Relaxed structures: I41md NbP(001) on I4/mcm W5Si3(110)

3 cells of NbP(001) on 1 of W5Si3(110), with [1-10] along [001]; the film is strained by +4.5% and −4.1% in the plane and +0.1% along its normal. The learned potential PET-MAD placed the film on the substrate, for up to three pairs of terminations. DFT then relaxed up to 6 Å on each side of the interface, with the rest of the substrate held and the rest of the film rigid, and the same atoms of each slab alone.

The interface (15 Nb, 15 P, 12 Si and 20 W atoms), relaxed in r2SCAN+rVV10:
62
Lattice="4.9253 0 0 2.4627 6.785 0 0 0 40.32" pbc="T T F"
Si 1.227 0.006 6.798
Si 3.688 0.001 6.803
W 4.926 2.028 7.909
Si 2.46 3.393 7.897
W 4.921 4.762 7.91
W 2.463 1.05 8.855
W 2.463 5.735 8.855
Si 4.926 1.096 10.241
Si 4.929 5.688 10.241
W 3.695 3.393 10.285
W 6.156 3.393 10.286
W 2.463 0.999 11.607
W 2.466 5.784 11.607
Si 2.463 3.393 12.525
W 4.925 2.029 12.637
W 4.925 4.756 12.637
Si 1.231 0 13.641
Si 3.694 0 13.641
W 2.465 2.033 14.654
W 2.46 4.752 14.654
Si 4.925 3.393 14.762
W 4.924 1.011 15.671
W 4.926 5.774 15.671
Si 2.46 1.115 17.004
Si 2.465 5.671 17.004
W 3.696 3.394 17.06
W 6.152 3.392 17.06
W 4.918 0.984 18.369
W 4.93 5.802 18.369
W 2.469 1.935 19.317
W 2.45 4.848 19.315
Si 4.922 3.393 19.448
Nb 4.929 1.185 21.161
Nb 4.909 5.606 21.161
Nb 2.456 3.395 21.507
P 2.472 1.051 22.1
P 2.441 5.739 22.101
P 4.919 3.395 22.294
Nb 1.225 0.003 24.049
Nb 3.671 2.252 24.113
Nb 6.167 4.539 24.113
P 3.687 0.003 25.057
P 1.222 2.254 25.058
P 3.69 4.536 25.058
Nb 2.456 1.133 26.952
Nb 4.918 3.395 26.952
Nb 2.456 5.657 26.952
P 4.921 1.133 27.909
P 2.458 3.395 27.909
P 4.921 5.656 27.909
Nb 3.693 0 29.788
Nb 1.231 2.261 29.788
Nb 3.693 4.523 29.788
P 1.234 0 30.768
P 3.697 2.262 30.768
P 6.159 4.524 30.768
Nb 4.929 1.131 32.69
Nb 2.466 3.393 32.69
Nb 4.929 5.655 32.69
P 2.466 1.131 33.608
P 4.928 3.393 33.608
P 2.466 5.654 33.608

The strained slab of I41md NbP(001) alone (15 Nb and 15 P atoms), relaxed in r2SCAN+rVV10:
30
Lattice="4.9253 0 0 2.4627 6.785 0 0 0 25.6" pbc="T T F"
Nb 4.916 1.139 6.629
Nb 2.454 3.401 6.628
Nb 4.917 5.663 6.628
P 2.454 1.139 7.462
P 4.916 3.401 7.461
P 2.454 5.662 7.461
Nb 1.222 0.007 9.366
Nb 3.685 2.269 9.366
Nb 6.148 4.531 9.366
P 3.685 0.007 10.337
P 1.223 2.269 10.337
P 3.685 4.531 10.337
Nb 2.454 1.137 12.225
Nb 4.916 3.399 12.225
Nb 2.454 5.66 12.225
P 4.919 1.136 13.182
P 2.456 3.398 13.182
P 4.919 5.66 13.182
Nb 3.691 0.003 15.062
Nb 1.228 2.265 15.062
Nb 3.691 4.526 15.062
P 1.232 0.004 16.041
P 3.694 2.265 16.041
P 6.157 4.527 16.041
Nb 4.927 1.135 17.963
Nb 2.464 3.396 17.963
Nb 4.927 5.658 17.963
P 2.463 1.134 18.882
P 4.926 3.396 18.882
P 2.463 5.658 18.882

The interface (15 Nb, 15 P, 12 Si and 20 W atoms), relaxed in r2SCAN+rVV10:
62
Lattice="4.9253 0 0 2.4627 6.785 0 0 0 40.32" pbc="T T F"
Si 1.232 0.001 6.662
Si 2.467 3.392 7.609
W 4.955 2.014 7.717
W 4.89 4.77 7.718
W 2.559 1.022 8.601
W 2.37 5.763 8.601
Si 4.945 1.097 10.012
W 1.239 3.382 10.023
W 3.691 3.404 10.027
Si 4.91 5.69 10.011
W 2.462 1.002 11.353
W 2.466 5.783 11.354
Si 2.463 3.393 12.274
W 4.925 2.029 12.386
W 4.925 4.756 12.386
Si 1.231 0 13.39
Si 3.694 0 13.39
W 2.463 2.029 14.394
W 2.463 4.756 14.394
Si 4.926 3.393 14.5
W 4.922 1.009 15.426
W 4.929 5.776 15.426
Si 2.451 1.086 16.774
W 3.697 3.376 16.766
W 6.154 3.408 16.766
Si 2.475 5.699 16.774
W 4.965 1.02 18.202
W 4.886 5.764 18.202
W 2.433 2.047 19.066
W 2.492 4.737 19.065
Si 4.925 3.392 19.163
Si 6.157 6.784 20.076
Nb 3.694 6.783 21.171
Nb 3.79 2.291 21.415
Nb 6.061 4.491 21.415
P 1.307 2.191 22.298
P 3.619 4.591 22.298
P 6.157 6.783 22.403
Nb 4.946 1.125 24.223
Nb 2.463 3.391 24.192
Nb 4.905 5.656 24.223
P 2.47 1.134 25.19
P 4.925 3.391 25.173
P 2.455 5.648 25.19
Nb 1.231 2.26 27.082
Nb 3.694 4.522 27.082
Nb 6.156 6.783 27.082
P 3.696 2.259 28.039
P 6.159 4.521 28.039
P 3.696 6.783 28.039
Nb 2.469 1.126 29.919
Nb 4.931 3.388 29.919
Nb 2.469 5.649 29.919
P 4.935 1.127 30.898
P 2.472 3.389 30.898
P 4.935 5.65 30.898
Nb 3.704 2.258 32.82
Nb 6.167 4.519 32.82
Nb 3.704 6.781 32.82
P 1.241 2.257 33.739
P 3.704 4.519 33.739
P 6.166 6.781 33.739

The interface (15 Nb, 15 P, 12 Si and 20 W atoms), relaxed in r2SCAN+rVV10:
62
Lattice="4.9253 0 0 2.4627 6.785 0 0 0 40.32" pbc="T T F"
Si 2.461 3.393 6.805
W 4.928 2.128 7.047
W 4.926 4.659 7.047
W 2.466 1.084 7.886
W 2.466 5.706 7.882
W 3.686 3.394 9.249
Si 4.925 1.072 9.266
W 1.244 3.391 9.251
Si 4.929 5.714 9.263
W 2.465 1.014 10.585
W 2.465 5.771 10.585
Si 2.462 3.392 11.53
W 4.926 2.033 11.624
W 4.926 4.754 11.623
Si 1.231 0 12.628
Si 3.694 0 12.628
W 2.463 2.029 13.633
W 2.463 4.756 13.633
Si 4.925 3.393 13.745
W 4.926 0.999 14.645
W 4.925 5.785 14.644
Si 2.468 1.111 16.044
W 3.697 3.392 16.026
W 6.155 3.391 16.025
Si 2.459 5.672 16.044
W 4.928 1.073 17.359
W 4.925 5.71 17.358
Si 4.926 3.392 18.394
W 2.468 2.076 18.454
W 2.459 4.705 18.454
Si 3.695 6.783 19.31
Si 6.158 6.782 19.326
Nb 4.927 3.384 21.03
Nb 2.442 1.078 21.316
Nb 2.486 5.694 21.313
P 2.464 3.386 22.076
P 4.918 1.213 22.185
P 4.937 5.557 22.184
Nb 1.249 2.266 24.061
Nb 3.681 4.504 24.061
Nb 6.159 6.777 24.064
P 3.692 2.251 25.033
P 6.163 4.518 25.033
P 3.696 6.777 25.025
Nb 4.927 1.123 26.926
Nb 2.465 3.385 26.926
Nb 4.927 5.646 26.926
P 2.467 1.123 27.883
P 4.93 3.384 27.883
P 2.467 5.646 27.883
Nb 3.703 2.251 29.762
Nb 6.165 4.512 29.762
Nb 3.703 6.774 29.762
P 1.243 2.251 30.742
P 3.706 4.513 30.742
P 6.168 6.775 30.742
Nb 2.475 1.121 32.663
Nb 4.938 3.382 32.663
Nb 2.475 5.644 32.663
P 4.937 1.12 33.582
P 2.475 3.382 33.582
P 4.937 5.644 33.582
